Relaxed surfaces of Ca2TaN3 (C2/c)

Miller indices refer to the conventional cell with roughly a = 5.9 Å, b = 10.7 Å, c = 11.9 Å, beta = 93.3°. A slab's termination, or an adsorbate's site, needn't be the most stable one. Unless it was free, the lattice is the bulk crystal's, which may come from another functional.

A (010) slab (16 Ca, 24 N and 8 Ta atoms), relaxed in r2SCAN:
48
Lattice="5.9012 0 0 0.8061 12.0288 0 0 0 24.6835" pbc="T T F"
Ca 1.995 7.545 7.659
Ca 5.116 10.498 7.659
N 4.226 7.36 7.976
N 2.884 10.683 7.976
Ca 1.379 0.872 8.496
Ca 4.925 5.143 8.496
N 4.918 0.35 8.667
N 3.152 3.007 8.676
N 1.387 5.665 8.667
N 0.605 9.022 9.428
Ta 4.474 1.919 9.629
Ta 1.83 4.096 9.629
Ta 4.841 7.963 9.667
Ta 2.269 10.08 9.667
N 0.202 3.007 9.775
N 5.167 6.446 10.736
N 1.943 11.597 10.736
N 3.555 9.022 10.765
Ca 1.743 6.921 10.981
Ca 5.367 11.123 10.981
N 3.937 1.411 11.403
N 2.367 4.604 11.403
Ca 1.561 1.655 11.817
Ca 4.743 4.36 11.817
Ca 4.915 7.669 12.866
Ca 2.196 10.374 12.866
N 1.389 7.425 13.28
N 5.721 10.618 13.28
Ca 4.291 0.906 13.703
Ca 2.013 5.108 13.703
N 1.813 0.432 13.947
N 0.202 3.007 13.918
N 4.491 5.583 13.947
N 3.555 9.022 14.909
Ta 1.488 1.949 15.016
Ta 4.816 4.066 15.016
Ta 1.926 7.933 15.054
Ta 5.184 10.11 15.054
N 3.152 3.007 15.256
N 2.37 6.364 16.016
N 0.605 9.022 16.008
N 4.74 11.679 16.016
Ca 4.733 6.886 16.188
Ca 2.377 11.157 16.188
N 0.873 1.346 16.707
N 5.432 4.669 16.707
Ca 4.542 1.53 17.024
Ca 1.762 4.484 17.024

A (10-1) slab (32 Ca, 48 N and 16 Ta atoms), relaxed in r2SCAN:
96
Lattice="10.662 0 0 0 13.0634 0 0 0 24.7196" pbc="T T F"
Ta 5.185 4.267 7.452
Ta 0.146 10.798 7.452
N 6.176 5.798 7.631
N 9.817 12.329 7.631
N 3.566 4.691 8.244
Ca 1.188 5.093 8.193
N 1.765 11.223 8.244
Ca 4.143 11.625 8.193
Ca 1.28 0.6 8.449
N 10.406 2.809 8.37
Ca 8.414 4.299 8.351
Ca 4.051 7.131 8.449
N 5.587 9.341 8.37
Ca 7.579 10.831 8.351
N 3.584 0.937 8.463
N 6.244 3.001 8.5
N 1.747 7.469 8.463
N 9.749 9.533 8.5
N 9.565 6.315 8.744
N 6.428 12.847 8.744
Ca 8.598 0.906 8.832
Ca 7.395 7.438 8.832
Ta 5.321 1.291 9.083
Ta 0.01 7.823 9.083
Ca 3.158 3.357 10.248
Ca 2.173 9.888 10.248
Ta 10.607 3.051 10.253
Ta 5.386 9.582 10.253
N 1.044 4.586 10.499
N 4.287 11.118 10.499
N 8.805 3.465 10.827
N 7.188 9.997 10.827
Ca 6.481 3.899 10.876
N 7.032 6.34 10.906
Ca 9.512 10.431 10.876
N 8.961 12.872 10.906
N 5.165 1.516 11.048
N 1.118 1.552 10.991
N 0.166 8.048 11.048
N 4.213 8.084 10.991
Ca 9.328 5.799 11.259
Ca 6.664 12.33 11.259
N 4.288 5.064 11.497
N 1.043 11.596 11.497
Ta 0.003 0.091 11.722
Ca 2.15 6.256 11.664
Ta 5.328 6.623 11.722
Ca 3.181 12.788 11.664
Ta 5.334 1.837 12.998
Ta 10.659 8.369 12.998
Ca 8.512 2.204 13.055
Ca 7.481 8.735 13.055
N 6.374 3.396 13.223
N 9.619 9.928 13.223
Ca 1.333 2.662 13.461
Ca 3.998 9.193 13.461
N 6.449 0.377 13.728
N 10.496 0.412 13.671
N 5.497 6.944 13.671
N 9.544 6.908 13.728
N 3.63 2.12 13.813
Ca 4.181 4.561 13.843
N 1.701 8.652 13.813
Ca 1.15 11.093 13.843
N 1.857 4.995 13.893
N 3.474 11.527 13.893
N 9.618 3.874 14.22
N 6.375 10.406 14.22
Ca 7.504 5.104 14.472
Ta 0.055 5.41 14.467
Ca 8.489 11.635 14.472
Ta 5.276 11.941 14.467
Ta 10.652 0.638 15.637
Ta 5.341 7.169 15.637
Ca 3.267 1.023 15.888
Ca 2.064 7.554 15.888
N 1.097 2.145 15.975
N 4.234 8.677 15.975
N 4.418 5.459 16.219
N 0.913 11.991 16.219
N 8.915 0.991 16.257
Ca 6.611 1.329 16.271
N 0.256 5.651 16.35
N 7.078 7.523 16.257
Ca 9.382 7.861 16.271
N 5.075 12.183 16.35
Ca 2.248 4.161 16.368
Ca 3.083 10.693 16.368
Ca 9.474 3.367 16.526
N 7.096 3.769 16.476
Ca 6.519 9.898 16.526
N 8.897 10.3 16.476
N 4.486 2.663 17.088
N 0.845 9.194 17.088
Ta 5.477 4.194 17.267
Ta 10.516 10.725 17.267

A (001) slab (8 Ca, 12 N and 4 Ta atoms), relaxed in r2SCAN with the first 10 atoms held:
24
Lattice="5.9012 0 0 2.9506 5.331 0 0 0 26.1725" pbc="T T F"
Ta 3.635 0.03 11.136
Ca 6.613 2.166 11.471
N 3.075 1.763 11.697
Ca 3.482 4.064 12.161
N 6.943 4.296 12.648
N 6.198 1.035 13.524
Ca 3.758 1.267 14.012
N 4.164 3.568 14.476
Ca 6.528 3.165 14.702
Ta 3.605 5.301 15.036
N 3.535 4.233 7.654
Ca 7.213 3.873 7.965
N 1.744 1.81 8.633
Ta 1.055 0.068 9.024
Ca 3.972 2.308 8.988
N 5.279 0.256 10.069
N 5.244 4.242 10.125
N 1.995 1.089 16.048
N 7.862 5.075 16.104
Ta 6.185 5.263 17.149
Ca 3.268 3.023 17.185
N 5.496 3.521 17.54
Ca 5.928 1.458 18.208
N 3.705 1.098 18.519
